Relaxed structures: La2Sc2Ge2N

In La2Sc2Ge2N, every Ge atom was replaced by Si or Sn. Each began in the structure of La2Sc2Ge2N, and the atoms and the lattice relaxed within its symmetry.

La2Sc2Ge2N (I4/mmm), relaxed in LDA (VASP):
{"group": "I4/mmm", "cell": {"a": 4.325, "c": 15.672}, "sites": [["Ge", "4e", 0, 0, 0.3758], ["La", "4e", 0, 0, 0.1675], ["N", "2a", 0, 0, 0], ["Sc", "4c", 0, 0.5, 0]]}

La2Sc2Ge2N (I4/mmm), relaxed in rSCAN (VASP):
{"group": "I4/mmm", "cell": {"a": 4.401, "c": 15.987}, "sites": [["Ge", "4e", 0, 0, 0.3755], ["La", "4e", 0, 0, 0.167], ["N", "2a", 0, 0, 0], ["Sc", "4c", 0, 0.5, 0]]}

La2Sc2Ge2N (I4/mmm), relaxed in MS-PBEl (VASP):
{"group": "I4/mmm", "cell": {"a": 4.415, "c": 16.023}, "sites": [["Ge", "4e", 0, 0, 0.3769], ["La", "4e", 0, 0, 0.1666], ["N", "2a", 0, 0, 0], ["Sc", "4c", 0, 0.5, 0]]}

La2Sc2Ge2N (I4/mmm), relaxed in HSE06 (our DFT code):
{"group": "I4/mmm", "cell": {"a": 4.394, "c": 15.996}, "sites": [["Ge", "4e", 0, 0, 0.375], ["La", "4e", 0, 0, 0.1668], ["N", "2a", 0, 0, 0], ["Sc", "4c", 0, 0.5, 0]]}

La2Sc2Si2N (I4/mmm), relaxed in PBEsol (our DFT code):
{"group": "I4/mmm", "cell": {"a": 4.337, "c": 15.745}, "sites": [["La", "4e", 0, 0, 0.1676], ["N", "2a", 0, 0, 0], ["Sc", "4c", 0, 0.5, 0], ["Si", "4e", 0, 0, 0.3765]]}

La2Sc2Si2N (I4/mmm), relaxed in rSCAN (VASP):
{"group": "I4/mmm", "cell": {"a": 4.384, "c": 15.928}, "sites": [["La", "4e", 0, 0, 0.1671], ["N", "2a", 0, 0, 0], ["Sc", "4c", 0, 0.5, 0], ["Si", "4e", 0, 0, 0.3763]]}

La2Sc2Si2N (I4/mmm), relaxed in MS-PBEl (VASP):
{"group": "I4/mmm", "cell": {"a": 4.406, "c": 15.943}, "sites": [["La", "4e", 0, 0, 0.1669], ["N", "2a", 0, 0, 0], ["Sc", "4c", 0, 0.5, 0], ["Si", "4e", 0, 0, 0.3759]]}

La2Sc2Si2N (I4/mmm), relaxed in HSE06 (our DFT code):
{"group": "I4/mmm", "cell": {"a": 4.375, "c": 15.921}, "sites": [["La", "4e", 0, 0, 0.1668], ["N", "2a", 0, 0, 0], ["Sc", "4c", 0, 0.5, 0], ["Si", "4e", 0, 0, 0.3759]]}

La2Sc2Sn2N (I4/mmm), relaxed in PBEsol (our DFT code):
{"group": "I4/mmm", "cell": {"a": 4.507, "c": 16.361}, "sites": [["La", "4e", 0, 0, 0.1631], ["N", "2a", 0, 0, 0], ["Sc", "4c", 0, 0.5, 0], ["Sn", "4e", 0, 0, 0.3723]]}

La2Sc2Sn2N (I4/mmm), relaxed in LDA (VASP):
{"group": "I4/mmm", "cell": {"a": 4.478, "c": 16.222}, "sites": [["La", "4e", 0, 0, 0.163], ["N", "2a", 0, 0, 0], ["Sc", "4c", 0, 0.5, 0], ["Sn", "4e", 0, 0, 0.3724]]}

La2Sc2Sn2N (I4/mmm), relaxed in rSCAN (VASP):
{"group": "I4/mmm", "cell": {"a": 4.557, "c": 16.583}, "sites": [["La", "4e", 0, 0, 0.1627], ["N", "2a", 0, 0, 0], ["Sc", "4c", 0, 0.5, 0], ["Sn", "4e", 0, 0, 0.3724]]}

La2Sc2Sn2N (I4/mmm), relaxed in MS-PBEl (VASP):
{"group": "I4/mmm", "cell": {"a": 4.558, "c": 16.566}, "sites": [["La", "4e", 0, 0, 0.1632], ["N", "2a", 0, 0, 0], ["Sc", "4c", 0, 0.5, 0], ["Sn", "4e", 0, 0, 0.3716]]}

La2Sc2Sn2N (I4/mmm), relaxed in HSE06 (our DFT code):
{"group": "I4/mmm", "cell": {"a": 4.541, "c": 16.568}, "sites": [["La", "4e", 0, 0, 0.1633], ["N", "2a", 0, 0, 0], ["Sc", "4c", 0, 0.5, 0], ["Sn", "4e", 0, 0, 0.3721]]}

La2Sc2Sn2N (I4/mmm), held on the lattice of La2Sc2Ge2N, relaxed in r2SCAN (our DFT code):
{"group": "I4/mmm", "cell": {"a": 4.401, "c": 16.007}, "sites": [["La", "4e", 0, 0, 0.167], ["N", "2a", 0, 0, 0], ["Sc", "4c", 0, 0.5, 0], ["Sn", "4e", 0, 0, 0.3718]]}

La2Sc2Sn2N (I4/mmm), held on the lattice of La2Sc2Ge2N, relaxed in PBEsol (our DFT code):
{"group": "I4/mmm", "cell": {"a": 4.355, "c": 15.804}, "sites": [["La", "4e", 0, 0, 0.1674], ["N", "2a", 0, 0, 0], ["Sc", "4c", 0, 0.5, 0], ["Sn", "4e", 0, 0, 0.372]]}

La2Sc2Sn2N (I4/mmm), held on the lattice of La2Sc2Ge2N, relaxed in rSCAN (VASP):
{"group": "I4/mmm", "cell": {"a": 4.401, "c": 15.985}, "sites": [["La", "4e", 0, 0, 0.1669], ["N", "2a", 0, 0, 0], ["Sc", "4c", 0, 0.5, 0], ["Sn", "4e", 0, 0, 0.3718]]}

La2Sc2Sn2N (I4/mmm), held on the lattice of La2Sc2Ge2N, relaxed in MS-PBEl (VASP):
{"group": "I4/mmm", "cell": {"a": 4.415, "c": 16.026}, "sites": [["La", "4e", 0, 0, 0.1669], ["N", "2a", 0, 0, 0], ["Sc", "4c", 0, 0.5, 0], ["Sn", "4e", 0, 0, 0.371]]}

La2Sc2Sn2N (I4/mmm), held on the lattice of La2Sc2Ge2N, relaxed in HSE06 (our DFT code):
{"group": "I4/mmm", "cell": {"a": 4.394, "c": 15.996}, "sites": [["La", "4e", 0, 0, 0.1667], ["N", "2a", 0, 0, 0], ["Sc", "4c", 0, 0.5, 0], ["Sn", "4e", 0, 0, 0.3713]]}
